Relaxed surfaces of GeV2S4 (Fd-3m)

Miller indices refer to the conventional cell with roughly a = 10.1 Å. A slab's termination, or an adsorbate's site, needn't be the most stable one. Unless it was free, the lattice is the bulk crystal's, which may come from another functional.

A (100) slab (8 Ge, 32 S and 16 V atoms, net moment 0.1 μB), relaxed in r2SCAN with the first 28 atoms held:
56
Lattice="7.1517 0 0 0 7.1517 0 0 0 33.6306" pbc="T T F"
S 3.66 0.008 12.347
S 7.068 7.144 12.347
V 5.402 1.788 12.416
V 5.326 5.364 12.416
S 3.66 3.568 12.485
S 7.068 3.584 12.485
Ge 1.788 0 13.683
S 5.356 1.872 14.881
V 0 3.538 14.949
V 3.576 3.614 14.949
S 5.372 5.28 14.881
S 1.796 1.872 15.018
S 1.78 5.28 15.018
Ge 5.364 0 16.216
S 0.084 3.584 17.414
S 3.492 3.568 17.414
V 1.75 1.788 17.483
V 1.826 5.364 17.483
S 3.492 0.008 17.552
S 0.084 7.144 17.552
Ge 5.364 3.576 18.75
S 1.796 1.704 19.948
S 1.78 5.448 19.948
V 0 0.038 20.017
V 3.576 7.114 20.017
S 5.356 1.704 20.085
S 5.372 5.448 20.085
Ge 1.788 3.576 21.283
S 3.414 0.015 7.4
S 0.177 3.551 7.375
S 3.397 3.6 7.374
S 0.159 7.136 7.4
V 1.807 1.684 7.771
V 1.766 5.467 7.77
Ge 5.363 3.576 8.521
V 3.549 0.015 9.774
V 0.025 7.137 9.774
S 5.366 1.697 9.911
S 5.36 5.455 9.911
S 1.771 1.65 10.03
S 1.803 5.502 10.029
Ge 1.788 3.576 11.26
S 0.003 0.159 22.448
V 5.553 5.661 22.433
S 3.78 3.705 22.475
S 7.081 3.697 22.528
S 3.719 0.096 22.575
V 5.418 1.859 22.607
V 3.693 3.542 24.773
S 5.573 5.25 24.848
Ge 2.971 7.138 24.825
V 0.225 3.558 24.859
S 5.534 1.96 25.039
S 1.972 1.935 25.373
S 2.023 5.141 25.389
Ge 5.011 7.096 26.262

A (100) slab (8 Ge, 32 S and 16 V atoms), relaxed in r2SCAN with the first 34 atoms held:
56
Lattice="7.1517 0 0 0 7.1517 0 0 0 34.8287" pbc="T T F"
S 3.66 0.008 12.278
V 5.402 1.788 12.347
V 5.326 5.364 12.347
S 7.068 7.144 12.278
S 3.66 3.568 12.416
S 7.068 3.584 12.416
Ge 1.788 0 13.614
S 5.356 1.872 14.812
S 5.372 5.28 14.812
S 1.796 1.872 14.949
V 0 3.538 14.881
V 3.576 3.614 14.881
S 1.78 5.28 14.949
Ge 5.364 0 16.148
S 0.084 3.584 17.346
S 3.492 3.568 17.346
V 1.75 1.788 17.414
V 1.826 5.364 17.414
S 3.492 0.008 17.483
S 0.084 7.144 17.483
Ge 5.364 3.576 18.681
V 0 0.038 19.948
S 1.796 1.704 19.879
S 1.78 5.448 19.879
V 3.576 7.114 19.948
S 5.356 1.704 20.017
S 5.372 5.448 20.017
Ge 1.788 3.576 21.215
S 3.66 0.008 22.413
S 7.068 7.144 22.413
V 5.402 1.788 22.482
V 5.326 5.364 22.482
S 3.66 3.568 22.55
S 7.068 3.584 22.55
S 4.037 1.018 7.199
S 7.125 0.649 7.397
Ge 4.505 5.856 7.599
V 2.007 0.763 7.989
S 2.466 5.853 8.813
V 7.008 0.496 9.822
S 5.676 5.766 9.809
V 3.921 0.368 9.929
S 1.921 1.736 10.035
S 5.454 2.131 9.988
Ge 1.79 3.982 11.015
Ge 1.785 0.405 23.813
S 1.654 5.312 24.794
S 5.27 5.705 24.841
V 6.805 3.943 24.9
S 5.052 2.188 25.018
V 3.718 4.069 25.007
S 1.112 2.278 26.011
V 1.569 4.339 26.84
Ge 6.226 2.269 27.225
S 3.601 4.22 27.432
S 6.687 4.583 27.627

A (110) slab (8 Ge, 32 S and 16 V atoms), relaxed in r2SCAN with the first 20 atoms held:
56
Lattice="7.1517 0 0 0 10.1343 0 0 0 28.8797" pbc="T T F"
S 7.144 7.532 12.568
S 3.584 7.669 12.568
V 3.538 0 12.652
S 3.584 2.465 12.736
S 7.144 2.602 12.736
V 0.038 5.067 12.652
S 1.872 0.069 14.448
S 5.28 0.069 14.432
V 1.788 2.534 14.402
S 1.704 4.998 14.448
S 5.448 4.998 14.432
Ge 3.576 6.334 14.44
Ge 0 8.868 14.44
V 5.364 2.534 14.478
S 3.568 2.465 16.144
S 0.008 2.602 16.144
V 3.614 0 16.228
V 7.114 5.067 16.228
S 0.008 7.532 16.312
S 3.568 7.669 16.312
Ge 3.629 6.159 7.084
S 5.567 4.844 7.383
S 3.716 1.052 7.715
S 2.214 4.427 7.746
V 4.164 3.221 8.296
S 6.68 2.625 8.993
S 0.039 7.417 9.138
S 3.587 7.544 9.193
V 0.166 5.066 9.261
V 3.513 9.831 9.431
Ge 3.698 3.686 10.749
Ge 7.01 1.391 10.779
V 1.729 7.501 10.822
V 5.41 7.577 10.829
S 5.277 10.009 10.926
S 1.756 10.072 10.909
S 1.796 5.063 11.017
S 5.497 5.189 10.972
S 5.372 0.004 17.863
S 1.921 10.013 17.908
S 5.332 5.13 17.971
S 1.7 5.193 17.954
Ge 0.123 1.381 18.131
Ge 3.434 3.677 18.101
V 1.834 7.624 18.05
V 5.305 7.7 18.058
V 7.089 5.371 19.449
V 3.742 0.001 19.618
S 0.011 7.658 19.687
S 3.615 7.785 19.742
S 3.104 2.442 19.886
V 0.588 1.846 20.584
S 5.79 0.641 21.134
S 0.141 4.016 21.165
S 1.991 0.223 21.496
Ge 0.053 9.043 21.796

A (311) slab (16 Ge, 64 S and 32 V atoms), relaxed in r2SCAN with the first 44 atoms held:
112
Lattice="12.4037 0 0 -4.1566 13.7012 0 0 0 26.7622" pbc="T T F"
V 6.24 0.016 11.126
V 4.162 6.867 11.126
V -1.023 3.435 11.175
V 10.32 6.814 11.158
V -3.101 10.286 11.175
V 8.242 13.665 11.158
Ge 3.113 2.792 11.524
Ge 1.035 9.643 11.524
S -0.043 5.59 11.809
S -2.122 12.441 11.809
S 0.943 2.14 11.913
S -1.136 8.991 11.913
S 7.257 2.081 11.968
S 6.149 5.667 11.959
S 5.179 8.932 11.968
S 4.071 12.517 11.959
V 9.319 0.904 12.635
V 7.241 7.754 12.635
S 10.402 3.019 13.382
S 3.214 6.549 13.408
S 9.303 6.625 13.38
S 8.323 9.87 13.382
S 1.136 13.399 13.408
S 7.225 13.475 13.38
S 4.209 3.118 13.519
S 2.131 9.969 13.519
Ge 1.043 5.905 13.811
Ge -1.035 12.755 13.811
V 6.197 1.83 14.208
V 0.038 1.883 14.176
V 5.179 5.302 14.225
V -2.04 8.734 14.176
V 4.118 8.681 14.208
V 3.101 12.152 14.225
Ge 9.315 4.659 14.574
Ge 7.237 11.509 14.574
S 8.237 0.606 14.859
S 6.159 7.457 14.859
S 2.026 0.683 15.009
S 1.055 3.948 15.018
S 7.145 4.007 14.963
S -0.053 7.533 15.009
S -1.023 10.798 15.018
S 5.066 10.857 14.963
Ge 1.214 2.161 7.31
Ge -0.864 9.011 7.31
S 2.152 6.242 7.401
S 0.074 13.093 7.401
S 3.395 2.885 7.509
S 9.459 3.307 7.484
S 1.317 9.736 7.509
S 7.38 10.158 7.484
Ge 9.629 1.061 8.216
Ge 7.55 7.911 8.216
V 5.131 1.322 8.379
V 3.989 5.178 8.403
V 3.052 8.172 8.379
V 1.91 12.029 8.403
V 10.617 4.738 8.704
V 8.539 11.588 8.704
S 6.038 3.702 8.769
S 3.96 10.553 8.769
S 1.034 0.1 8.883
S 7.253 0.369 8.879
S -1.044 6.95 8.883
S 5.174 7.219 8.879
S 0.176 3.654 9.012
S -1.902 10.505 9.012
V 1.013 5.842 9.568
V -1.065 12.693 9.568
S 4.15 1.066 10.447
S 2.072 7.916 10.447
S 10.426 1.286 10.468
S 3.051 4.817 10.466
S 8.348 8.137 10.468
S 0.972 11.667 10.466
S 9.349 4.658 10.579
S 7.27 11.509 10.579
Ge 7.079 3.987 10.705
Ge 5.001 10.838 10.705
V 3.033 2.756 15.843
V 0.955 9.607 15.843
S 11.55 1.469 16.505
S 5.162 1.704 16.461
S 10.511 4.844 16.501
S 4.153 4.856 16.457
S 9.471 8.32 16.505
S 3.083 8.554 16.461
S 2.075 11.707 16.457
S 8.433 11.695 16.501
Ge 9.275 1.082 16.883
Ge 7.197 7.933 16.883
V 0.252 3.603 17.117
V 6.286 3.833 17.134
V -1.827 10.453 17.117
V 4.208 10.683 17.134
V 1.127 0.163 17.361
V -0.951 7.013 17.361
S 0.969 5.769 17.856
Ge 3.195 6.558 17.918
S -1.109 12.619 17.856
Ge 1.116 13.409 17.918
S 2.028 2.33 17.972
S -0.05 9.18 17.972
S 6.994 6 18.103
S 4.916 12.85 18.103
S 8.243 2.719 18.201
S 6.165 9.569 18.201
V 9.015 4.943 18.265
V 6.937 11.793 18.265
S 10.36 6.202 19.41
S 8.282 13.052 19.41

A (210) slab (12 Ge, 48 S and 24 V atoms, net moment 3.1 μB), relaxed in r2SCAN with the first 30 atoms held:
84
Lattice="10.1141 0 0 5.057 11.326 0 0 0 27.6481" pbc="T T F"
Ge 6.321 1.716 11.318
S 10.049 5.644 11.805
V 0.027 0.006 11.908
S 2.475 0.109 11.856
V 7.559 5.693 11.86
S 12.708 11.259 11.901
S 5.111 5.713 11.973
Ge 8.85 9.646 12.449
S 10.168 2.253 12.926
V 2.502 2.273 13.039
S 7.532 7.857 13.043
V 5.084 7.96 12.991
S 12.708 8.034 12.998
S 4.992 2.323 13.094
Ge 11.378 6.25 13.581
S 7.532 4.643 14.119
S 4.992 10.178 14.067
V 12.616 10.227 14.122
S 2.594 4.467 14.164
V 5.084 4.54 14.17
S 10.168 10.247 14.235
Ge 8.85 2.854 14.712
S 5.111 6.787 15.188
S 7.532 1.065 15.305
S 2.594 1.242 15.26
V 5.084 1.168 15.254
V 7.559 6.807 15.301
S 10.049 6.857 15.356
Ge 6.321 10.784 15.843
S 4.992 3.386 16.33
S 13.386 7.563 6.287
S 3.02 2.115 7.292
S 7.39 2.552 7.414
S 10.066 7.936 7.462
Ge 8.996 0.793 7.612
V 5.068 2.589 7.927
V 12.223 8.091 7.854
S 5.225 4.838 8.4
S 10.042 4.541 8.503
S 12.561 10.204 8.526
S 7.768 10.259 8.62
V 10.143 10.005 8.678
V 7.754 4.583 8.802
Ge 6.141 8.559 8.754
V 2.551 1.125 9.443
S 5.031 0.987 9.597
V 9.998 6.647 9.613
S 10.186 1.204 9.663
S 7.62 6.796 9.677
S 12.496 6.836 9.713
Ge 3.866 5.047 10.187
S 2.501 3.259 10.738
V 10.152 3.443 10.686
S 10.19 8.921 10.749
V 12.62 9.075 10.734
S 7.689 3.495 10.841
S 4.984 9.127 10.817
S 10.263 3.547 16.344
S 12.609 9.298 16.331
V 2.565 3.376 16.386
S 7.695 9.019 16.353
V 10.155 9.108 16.435
Ge 3.671 7.476 17.167
S 5.114 0.015 17.491
S 2.486 5.481 17.465
S 7.725 5.809 17.541
V 7.601 0.077 17.646
S 10.098 0.24 17.626
V 10.157 5.624 17.588
V 10.174 2.613 18.427
Ge 6.227 4.039 18.379
V 7.699 8.116 18.503
S 7.81 2.282 18.575
S 10.178 7.889 18.586
S 5.358 7.829 18.745
S 2.517 2.501 18.755
Ge 12.453 8.007 19.309
V 5.235 10.014 19.339
Ge 3.999 0.638 19.538
V 12.181 4.688 19.62
S 9.953 4.566 19.746
S 7.486 10.158 19.882
S 13.021 10.174 19.878
S 12.693 6.498 20.933
